Relaxed structures from a DFT study of Al vacancy in Al3Hf (I4/mmm)

They can include metastable forms and reference structures, such as a clean host or a free molecule. Learned potentials proposed many of the starting structures, and made any amorphous part.

A periodic cell (Al80Hf27), relaxed in r2SCAN:
107
Lattice="-11.7659 0 0 0 11.7659 0 5.883 -5.883 -13.2842" pbc="T T T"
Al -3.922 -3.922 -13.271
Al -5.883 -3.922 -11.064
Al -1.962 -3.922 -11.064
Al 1.961 -3.922 -11.07
Al -3.923 -1.962 -11.064
Al -0.001 -1.96 -11.07
Al 3.922 -1.961 -11.07
Al -5.884 0 -11.07
Al -1.961 0 -11.07
Al 1.96 0.001 -11.076
Al -3.922 1.961 -11.07
Al 0 1.961 -11.076
Al 3.921 1.961 -11.076
Al -5.884 3.923 -11.07
Al -1.961 3.922 -11.07
Al 1.96 3.921 -11.076
Al -3.922 5.884 -11.064
Al -0.001 5.883 -11.07
Al 3.922 5.883 -11.07
Hf -7.843 -3.922 -8.855
Hf -3.922 -3.922 -8.857
Hf -0.002 -3.922 -8.855
Al 1.961 -1.96 -8.852
Hf -3.922 -0.001 -8.855
Hf 0.003 0.003 -8.856
Hf 3.918 0.003 -8.856
Al -5.884 1.961 -8.852
Al -1.961 1.961 -8.852
Al 1.961 1.961 -8.869
Hf -3.922 3.924 -8.855
Hf 0.003 3.919 -8.856
Hf 3.918 3.919 -8.856
Al 1.961 5.882 -8.852
Al -5.884 -1.961 -8.834
Al -1.961 -1.961 -8.834
Al -5.884 5.883 -8.834
Al -1.961 5.883 -8.834
Al -7.845 -1.963 -6.64
Al -3.922 -1.97 -6.636
Al 0 -1.962 -6.64
Al -5.882 0 -6.64
Al -1.963 0 -6.64
Al 1.961 0.001 -6.64
Al -7.845 1.961 -6.64
Al -3.922 1.961 -6.647
Al 0 1.961 -6.64
Al -5.882 3.922 -6.64
Al -1.963 3.922 -6.64
Al 1.96 3.921 -6.64
Al -7.845 5.885 -6.64
Al -3.922 5.892 -6.636
Al 0 5.885 -6.64
Al -5.874 7.844 -6.636
Al -1.97 7.844 -6.636
Al 1.961 7.844 -6.647
Al -7.842 -0.002 -4.428
Al -3.922 -0.027 -4.428
Al -0.003 -0.002 -4.428
Hf -5.87 1.961 -4.428
Hf -1.974 1.961 -4.428
Hf 1.961 1.961 -4.428
Al -7.842 3.925 -4.428
Al -3.922 3.949 -4.428
Al -0.003 3.924 -4.428
Hf -5.865 5.901 -4.428
Hf -1.979 5.901 -4.428
Hf 1.96 5.896 -4.428
Al -7.817 7.844 -4.428
Al -0.027 7.844 -4.428
Hf -5.866 9.787 -4.428
Hf -1.979 9.787 -4.428
Hf 1.961 9.792 -4.428
Al -9.805 0.001 -2.216
Al -5.882 0 -2.216
Al -1.963 0 -2.216
Al -7.845 1.961 -2.216
Al -3.922 1.961 -2.208
Al 0 1.961 -2.216
Al -9.805 3.921 -2.216
Al -5.882 3.922 -2.216
Al -1.963 3.922 -2.216
Al -7.845 5.885 -2.216
Al -3.922 5.892 -2.22
Al 0 5.885 -2.216
Al -9.805 7.844 -2.209
Al -5.874 7.844 -2.22
Al -1.97 7.844 -2.22
Al -7.845 9.803 -2.216
Al -3.922 9.796 -2.22
Al 0 9.804 -2.216
Hf -11.763 0.003 0
Hf -7.848 0.003 0
Al -5.884 1.961 -0.004
Al -1.961 1.961 -0.004
Hf -11.763 3.919 0
Hf -7.848 3.919 0
Hf -3.922 3.924 0
Al -9.806 5.882 -0.004
Al -5.884 5.883 -0.022
Al -1.961 5.883 -0.021
Hf -7.843 7.844 0
Hf -3.922 7.844 0.001
Hf -0.002 7.844 0
Al -9.805 9.806 -0.004
Al -5.884 9.805 -0.021
Al -1.961 9.805 -0.022
Hf -3.922 11.765 0

A periodic cell (Al80Hf27), relaxed in r2SCAN:
107
Lattice="-11.7659 0 0 0 11.7659 0 5.883 -5.883 -13.2842" pbc="T T T"
Hf -1.962 -5.879 -13.276
Al -3.923 -3.922 -13.278
Al -0.001 -3.922 -13.278
Hf -1.962 -1.964 -13.277
Al -5.888 -3.922 -11.069
Al -1.962 -3.922 -11.058
Al 1.964 -3.922 -11.069
Al -3.918 -1.966 -11.055
Al -0.006 -1.966 -11.055
Al 3.921 -1.96 -11.069
Al -5.886 0 -11.073
Al -1.962 -0.003 -11.064
Al 1.962 0 -11.073
Al -3.927 1.961 -11.075
Al 0.003 1.962 -11.075
Al 3.921 1.961 -11.073
Al -5.886 3.923 -11.073
Al -1.962 3.925 -11.064
Al 1.962 3.923 -11.073
Al -3.918 5.889 -11.055
Al -0.006 5.889 -11.055
Al 3.921 5.882 -11.069
Hf 3.921 -3.922 -8.855
Al -5.881 -1.96 -8.856
Al 1.957 -1.96 -8.856
Hf -3.923 0.007 -8.857
Hf 0 0.007 -8.857
Hf 3.921 0.003 -8.859
Al -5.885 1.961 -8.855
Al -1.962 1.961 -8.864
Al 1.961 1.961 -8.855
Hf -3.924 3.916 -8.857
Hf 0 3.916 -8.857
Hf 3.921 3.92 -8.859
Al -5.88 5.883 -8.856
Al 1.957 5.883 -8.856
Hf -3.911 7.844 -8.829
Hf -0.013 7.844 -8.829
Al -1.962 -1.957 -8.74
Al -1.962 5.88 -8.74
Al -5.878 7.845 -6.651
Al 1.954 7.844 -6.651
Al -7.845 -1.958 -6.645
Al -3.933 -1.951 -6.642
Al 0.009 -1.951 -6.642
Al -5.882 -0.002 -6.642
Al -1.962 -0.006 -6.633
Al 1.958 -0.002 -6.642
Al -7.845 1.961 -6.642
Al -3.926 1.961 -6.638
Al 0.002 1.962 -6.638
Al -5.882 3.925 -6.642
Al -1.962 3.928 -6.632
Al 1.958 3.925 -6.642
Al -7.845 5.881 -6.645
Al -3.933 5.874 -6.642
Al 0.009 5.874 -6.642
Hf -1.962 -1.972 -4.455
Hf -1.962 5.895 -4.455
Al -3.927 7.844 -4.543
Al 0.003 7.845 -4.543
Hf -9.799 -1.96 -4.426
Hf -5.89 -1.96 -4.426
Al -7.845 0.002 -4.428
Al -3.923 -0.003 -4.427
Al -0.001 -0.003 -4.428
Hf -9.803 1.962 -4.425
Hf -5.887 1.962 -4.425
Hf -1.962 1.962 -4.428
Al -7.845 3.921 -4.429
Al -3.923 3.926 -4.427
Al -0.001 3.926 -4.427
Hf -9.799 5.883 -4.426
Hf -5.89 5.883 -4.426
Al -7.845 7.844 -4.419
Al -9.806 0.003 -2.211
Al -5.884 0.003 -2.211
Al -1.962 0.005 -2.214
Al -7.845 1.962 -2.211
Al -3.924 1.962 -2.214
Al 0 1.961 -2.214
Al -9.806 3.92 -2.211
Al -5.884 3.92 -2.211
Al -1.962 3.918 -2.214
Al -7.845 5.88 -2.208
Al -3.918 5.888 -2.228
Al -0.006 5.888 -2.228
Al -9.809 7.845 -2.22
Al -5.881 7.844 -2.22
Al -1.962 7.844 -2.225
Al -7.845 9.809 -2.208
Al -3.918 9.801 -2.228
Al -0.006 9.801 -2.228
Hf -3.924 -0.001 0
Hf 0 -0.001 0
Al -1.962 1.961 0.001
Hf -3.924 3.924 0
Hf 0 3.924 0
Al -9.806 5.884 0.001
Al -5.884 5.884 0.001
Al -1.962 5.883 -0.006
Hf -7.845 7.844 0
Hf -3.92 7.844 -0.007
Hf -0.004 7.844 -0.007
Al -9.806 9.805 0.001
Al -5.884 9.805 0
Al -1.962 9.806 -0.005
